Relaxed structures from a DFT study of acetic acid adsorbed on bare RuAl(110)

They can include metastable forms and reference structures, such as a clean host or a free molecule. Learned potentials proposed many of the starting structures, and made any amorphous part.

A slab (Al32C2H4O2Ru32), relaxed in r2SCAN+rVV10 with the first 32 atoms held:
72
Lattice="11.9071 0 0 -5.9535 8.4196 0 0 0 27" pbc="T T F"
Al 1.488 0 5
Al 4.465 0 5
Al 7.442 0 5
Al 10.419 0 5
Ru 0 2.105 5
Ru 2.977 2.105 5
Ru 5.954 2.105 5
Ru 8.93 2.105 5
Al -1.488 4.21 5
Al 1.488 4.21 5
Al 4.465 4.21 5
Al 7.442 4.21 5
Ru -2.977 6.315 5
Ru 0 6.315 5
Ru 2.977 6.315 5
Ru 5.954 6.315 5
Ru 0 0 7.105
Ru 2.977 0 7.105
Ru 5.954 0 7.105
Ru 8.93 0 7.105
Al -1.488 2.105 7.105
Al 1.488 2.105 7.105
Al 4.465 2.105 7.105
Al 7.442 2.105 7.105
Ru -2.977 4.21 7.105
Ru 0 4.21 7.105
Ru 2.977 4.21 7.105
Ru 5.954 4.21 7.105
Al -4.465 6.315 7.105
Al -1.488 6.315 7.105
Al 1.488 6.315 7.105
Al 4.465 6.315 7.105
Al 1.48 0.004 9.187
Al 4.473 0.003 9.185
Ru -0.004 2.114 9.188
Ru 2.979 2.109 9.197
Ru 5.957 2.113 9.194
Ru 8.93 2.097 9.188
Al -1.504 4.21 9.192
Al 1.511 4.209 9.219
Al 4.443 4.21 9.214
Al 7.461 4.209 9.176
Ru -2.977 6.322 9.189
Ru -0.004 6.305 9.19
Ru 2.978 6.311 9.197
Ru 5.957 6.307 9.192
Al 1.481 8.415 9.189
Al 4.473 8.417 9.184
Ru 2.979 0.006 11.272
Ru 5.944 0 11.29
Ru 11.898 0 11.294
Al 1.477 2.099 11.265
Al 4.468 2.122 11.278
Al 7.452 2.083 11.288
Al 10.411 2.108 11.285
Ru -0.028 4.214 11.259
Ru 5.996 4.205 11.257
Ru 8.91 4.21 11.308
Al -4.46 6.331 11.286
Al -1.5 6.317 11.288
Al 1.48 6.326 11.269
Al 4.471 6.291 11.274
Ru 2.989 8.414 11.274
Ru 2.953 4.209 11.444
H 4.861 4.159 13.315
O 2.585 4.23 13.596
O 4.708 4.165 14.316
C 3.414 4.205 14.511
C 3.002 4.212 15.943
H 1.923 4.293 16.018
H 3.345 3.291 16.417
H 3.487 5.042 16.458

A slab (Al32C2H4O2Ru32), relaxed in r2SCAN+rVV10 with the first 32 atoms held:
72
Lattice="11.9071 0 0 -5.9535 8.4196 0 0 0 27" pbc="T T F"
Al 1.488 0 5
Al 4.465 0 5
Al 7.442 0 5
Al 10.419 0 5
Ru 0 2.105 5
Ru 2.977 2.105 5
Ru 5.954 2.105 5
Ru 8.93 2.105 5
Al -1.488 4.21 5
Al 1.488 4.21 5
Al 4.465 4.21 5
Al 7.442 4.21 5
Ru -2.977 6.315 5
Ru 0 6.315 5
Ru 2.977 6.315 5
Ru 5.954 6.315 5
Ru 0 0 7.105
Ru 2.977 0 7.105
Ru 5.954 0 7.105
Ru 8.93 0 7.105
Al -1.488 2.105 7.105
Al 1.488 2.105 7.105
Al 4.465 2.105 7.105
Al 7.442 2.105 7.105
Ru -2.977 4.21 7.105
Ru 0 4.21 7.105
Ru 2.977 4.21 7.105
Ru 5.954 4.21 7.105
Al -4.465 6.315 7.105
Al -1.488 6.315 7.105
Al 1.488 6.315 7.105
Al 4.465 6.315 7.105
Al 7.446 0.006 9.189
Ru 0.003 2.104 9.189
Ru 2.969 2.1 9.193
Ru 5.947 2.119 9.186
Ru 8.939 2.118 9.205
Al -1.473 4.209 9.167
Al 1.489 4.21 9.19
Al 4.45 4.21 9.191
Al 7.437 4.205 9.22
Ru -2.985 6.305 9.25
Ru 0.014 6.317 9.18
Ru 2.974 6.316 9.194
Ru 5.957 6.299 9.209
Al -4.477 8.414 9.181
Al -1.479 8.418 9.172
Al 4.462 8.415 9.178
Al 7.448 2.031 11.242
Al -1.465 6.341 11.247
Ru 11.885 0.025 11.28
Ru 2.985 0.088 11.252
Al -1.492 2.132 11.277
Al 1.458 2.148 11.295
Al 4.475 2.141 11.278
Ru -0.022 4.245 11.275
Ru 2.955 4.22 11.288
Ru 5.952 4.186 11.323
Al 1.488 6.326 11.299
Al 4.477 6.298 11.287
Al -4.477 6.412 11.349
Ru -0.018 8.416 11.283
Ru 3.004 8.397 11.285
Ru 8.848 4.143 11.392
O -3.575 5.685 12.889
C 8.084 4.409 13.294
O 6.667 4.158 13.426
H 6.275 4.829 14.006
H -2.018 4.154 14.396
C 8.825 3.965 14.521
H 8.666 2.901 14.687
H 8.465 4.521 15.396

A slab (Al32C2H4O2Ru32), relaxed in r2SCAN+rVV10 with the first 32 atoms held:
72
Lattice="11.9071 0 0 -5.9535 8.4196 0 0 0 27" pbc="T T F"
Al 1.488 0 5
Al 4.465 0 5
Al 7.442 0 5
Al 10.419 0 5
Ru 0 2.105 5
Ru 2.977 2.105 5
Ru 5.954 2.105 5
Ru 8.93 2.105 5
Al -1.488 4.21 5
Al 1.488 4.21 5
Al 4.465 4.21 5
Al 7.442 4.21 5
Ru -2.977 6.315 5
Ru 0 6.315 5
Ru 2.977 6.315 5
Ru 5.954 6.315 5
Ru 0 0 7.105
Ru 2.977 0 7.105
Ru 5.954 0 7.105
Ru 8.93 0 7.105
Al -1.488 2.105 7.105
Al 1.488 2.105 7.105
Al 4.465 2.105 7.105
Al 7.442 2.105 7.105
Ru -2.977 4.21 7.105
Ru 0 4.21 7.105
Ru 2.977 4.21 7.105
Ru 5.954 4.21 7.105
Al -4.465 6.315 7.105
Al -1.488 6.315 7.105
Al 1.488 6.315 7.105
Al 4.465 6.315 7.105
Al 7.435 0.002 9.187
Al 10.425 0.002 9.188
Ru 0.007 2.112 9.188
Ru 2.977 2.099 9.188
Ru 5.947 2.113 9.186
Ru 8.931 2.108 9.195
Al -1.508 4.205 9.218
Al 1.501 4.209 9.188
Al 4.452 4.21 9.187
Al 7.461 4.205 9.219
Ru -2.976 6.308 9.198
Ru 0.003 6.305 9.191
Ru 2.976 6.319 9.191
Ru 5.95 6.305 9.192
Al -4.471 8.414 9.185
Al -1.481 8.415 9.185
Ru 2.98 0 11.272
Ru 8.925 0.026 11.279
Al -1.467 2.11 11.259
Al 1.496 2.1 11.284
Al 4.46 2.103 11.281
Al 7.419 2.117 11.254
Ru 0.034 4.216 11.267
Ru 2.978 4.214 11.305
Ru 5.918 4.222 11.268
Al -1.482 6.308 11.27
Al 1.498 6.332 11.289
Al 4.451 6.337 11.29
Al 7.441 6.31 11.272
Ru -5.946 8.415 11.291
Ru -0.006 8.418 11.295
Ru 8.932 4.183 11.442
H 8.925 2.246 13.512
O -2.981 4.566 13.588
O 8.922 2.499 14.471
C 8.92 3.812 14.56
C -3.005 4.325 15.959
H -2.96 5.409 15.956
H -2.162 3.908 16.511
H 7.991 3.987 16.454

A slab (Al32C2H4O2Ru32), relaxed in rev-vdW-DF2 with the first 32 atoms held:
72
Lattice="11.9714 0 0 -5.9857 8.465 0 0 0 27.1458" pbc="T T F"
Al 1.496 0 5.027
Al 4.489 0 5.027
Al 7.482 0 5.027
Al 10.475 0 5.027
Ru 0 2.116 5.027
Ru 2.993 2.116 5.027
Ru 5.986 2.116 5.027
Ru 8.978 2.116 5.027
Al -1.496 4.233 5.027
Al 1.496 4.233 5.027
Al 4.489 4.233 5.027
Al 7.482 4.233 5.027
Ru -2.993 6.349 5.027
Ru 0 6.349 5.027
Ru 2.993 6.349 5.027
Ru 5.986 6.349 5.027
Ru 0 0 7.143
Ru 2.993 0 7.143
Ru 5.986 0 7.143
Ru 8.978 0 7.143
Al -1.496 2.116 7.143
Al 1.496 2.116 7.143
Al 4.489 2.116 7.143
Al 7.482 2.116 7.143
Ru -2.993 4.233 7.143
Ru 0 4.233 7.143
Ru 2.993 4.233 7.143
Ru 5.986 4.233 7.143
Al -4.489 6.349 7.143
Al -1.496 6.349 7.143
Al 1.496 6.349 7.143
Al 4.489 6.349 7.143
Al 1.488 0.004 9.213
Al 4.5 0.004 9.223
Al 7.488 0.003 9.219
Ru -0.014 2.115 9.23
Ru 8.981 2.118 9.243
Al -1.496 4.233 9.231
Al 1.484 4.232 9.218
Al 7.49 4.231 9.239
Ru -0.003 6.349 9.239
Ru 5.995 6.337 9.23
Ru -2.987 6.35 9.242
Al 4.484 8.459 9.231
Ru 3.004 2.128 9.305
Ru 5.983 2.129 9.258
Al 4.497 4.237 9.261
Ru 2.983 6.332 9.252
Ru 0.023 0.005 11.325
Ru 8.951 0.026 11.329
Al 1.474 2.1 11.333
Ru -2.966 4.225 11.328
Ru 0.013 4.203 11.322
Al 4.49 6.432 11.301
Ru -3.007 8.385 11.292
Ru 0.025 8.444 11.318
Al 4.504 2.018 11.439
Al 7.472 2.137 11.374
Al 10.477 2.102 11.384
Ru 3.077 4.314 11.428
Ru 5.983 4.257 11.369
Al -1.47 6.32 11.379
Al 1.498 6.326 11.361
Al 7.469 6.313 11.364
O 3.568 2.777 12.968
C 3.83 4.046 13.369
O 5.263 4.194 13.531
H 5.447 5.072 13.919
H 2.004 4.347 14.442
C 3.077 4.527 14.584
H 3.228 5.605 14.736
H 3.425 3.978 15.477

A slab (Al32C2H4O2Ru32), relaxed in vdW-DF2 with the first 32 atoms held:
72
Lattice="12.2309 0 0 -6.1155 8.6486 0 0 0 27.7344" pbc="T T F"
Al 1.528 0 5.136
Al 4.586 0 5.136
Al 7.644 0 5.136
Al 10.702 0 5.136
Ru 0 2.162 5.136
Ru 3.058 2.162 5.136
Ru 6.116 2.162 5.136
Ru 9.173 2.162 5.136
Al -1.529 4.324 5.136
Al 1.529 4.324 5.136
Al 4.586 4.324 5.136
Al 7.644 4.324 5.136
Ru -3.058 6.487 5.136
Ru 0 6.487 5.136
Ru 3.058 6.487 5.136
Ru 6.116 6.487 5.136
Ru 0 0 7.298
Ru 3.058 0 7.298
Ru 6.116 0 7.298
Ru 9.173 0 7.298
Al -1.528 2.162 7.298
Al 1.529 2.162 7.298
Al 4.586 2.162 7.298
Al 7.644 2.162 7.298
Ru -3.058 4.324 7.298
Ru 0 4.324 7.298
Ru 3.058 4.324 7.298
Ru 6.116 4.324 7.298
Al -4.586 6.487 7.298
Al -1.528 6.487 7.298
Al 1.529 6.487 7.298
Al 4.586 6.487 7.298
Al 1.521 0.006 9.409
Al 4.598 0.005 9.422
Al 7.649 0.004 9.417
Ru -0.016 2.16 9.42
Ru 9.176 2.162 9.438
Al -1.527 4.324 9.431
Al 1.513 4.324 9.411
Al 7.657 4.323 9.436
Ru -3.049 6.486 9.435
Ru -0.003 6.486 9.436
Ru 6.127 6.474 9.423
Al 4.582 8.642 9.428
Ru 3.071 2.185 9.52
Ru 6.11 2.179 9.461
Al 4.596 4.333 9.465
Ru 3.047 6.468 9.453
Al 4.59 6.58 11.535
Ru -3.076 8.549 11.537
Ru 9.145 0.027 11.577
Al 1.487 2.128 11.559
Al 10.705 2.143 11.623
Al 7.634 2.182 11.613
Ru -3.019 4.311 11.578
Ru 0.025 4.286 11.572
Ru 6.132 4.359 11.607
Al 7.634 6.443 11.602
Al -1.495 6.45 11.621
Al 1.532 6.455 11.604
Ru -6.094 8.647 11.574
Ru 0.034 8.617 11.571
Al 4.604 2.018 11.705
Ru 3.151 4.428 11.701
O 3.722 2.789 13.245
C 3.921 4.064 13.686
O 5.376 4.271 13.863
H 5.521 5.138 14.281
H 2.091 4.255 14.794
C 3.151 4.462 14.935
H 3.269 5.527 15.139
H 3.519 3.887 15.793
